FrAgCuPo2 (I-4m2)

This crystal was modelled from FrLiZnPo2 (I-4m2; itself a constructed crystal) by replacing Zn by Cu, then replacing Li by Ag.

We optimised the atoms and lattice with plane-wave r2SCAN in our DFT code, keeping the symmetry. For comparison we relaxed it with the hybrid HSE06 (our DFT code), PBEsol (our DFT code) and r2SCAN+D3(BJ)-ATM+SOC (our DFT code).

Computing times, on virtual CPUs of a shared AMD EPYC server
Method | k-points | One run
r2SCAN (our DFT code) | 8×8×8 | 3.1 min on 1 CPU
r2SCAN (VASP) | 8×8×8 | not given
PBEsol (our DFT code) | 8×8×8 | 2.3 min on 1 CPU
OFR2 (VASP) | 8×8×8 | not given
r2SCAN+D3(BJ)-ATM+SOC (our DFT code) | 8×8×8 | 2.9 min on 6 CPUs
HSE06 (our DFT code) | 7×7×7 | 2.8 min on 16 CPUs
One run is the wall time to compute the 5-atom cell from scratch, at fixed geometry with those k-points, plus any analysis of its bands, orbitals and charges, which differs between methods.

Spin-orbit coupling splits the 6p bands of Po by 2 eV or more, so the gaps, masses and densities of states of a method without it are rough. HSE06 tends to make a metal's bands too wide and its moments too large, so a GGA is often nearer to measurement. The density of states is a broadened average over interpolated bands, and can be 20% or more from the value at the Fermi level itself.

The crystal is tetragonal (I-4m2). Its primitive cell in fractional coordinates:
a, b, c = 4.454, 4.454, 9.104 Å; α, β, γ = 104.16°, 104.16°, 90°
Ag 0.25 0.75 0.5
Cu 0.75 0.25 0.5
Po 0.6481 0.6481 0.2963
Po 0.3519 0.3519 0.7037
Fr 0 0 0

At 0 K, r2SCAN finds no imaginary vibration at the zone centre.

Property | r2SCAN | HSE06 | PBEsol | r2SCAN+D3(BJ)-ATM+SOC
Formation energy (eV/atom) | −0.298 | −0.329 | −0.182 | −0.259
Volume per atom (Å³) | 33.89 | 34.06 | 31.90 | 33.10
Bulk modulus (GPa) | n/a | 21 | 26 | n/a
Density of states at E_F (states/eV per atom) | 0.43 | 0.33 | 0.39 | 0.39
Shear modulus (GPa) | n/a | n/a | 8 | n/a
Debye temperature from elasticity (K) | n/a | n/a | 100 | n/a
Highest phonon at Γ (cm⁻¹) | 129 | 127 | 137 | n/a

It has no band gap in r2SCAN. It has none in HSE06 either. The machine-learned potential PET-MAD-S 1.6 disagrees on the Debye temperature from elasticity, giving 139 K.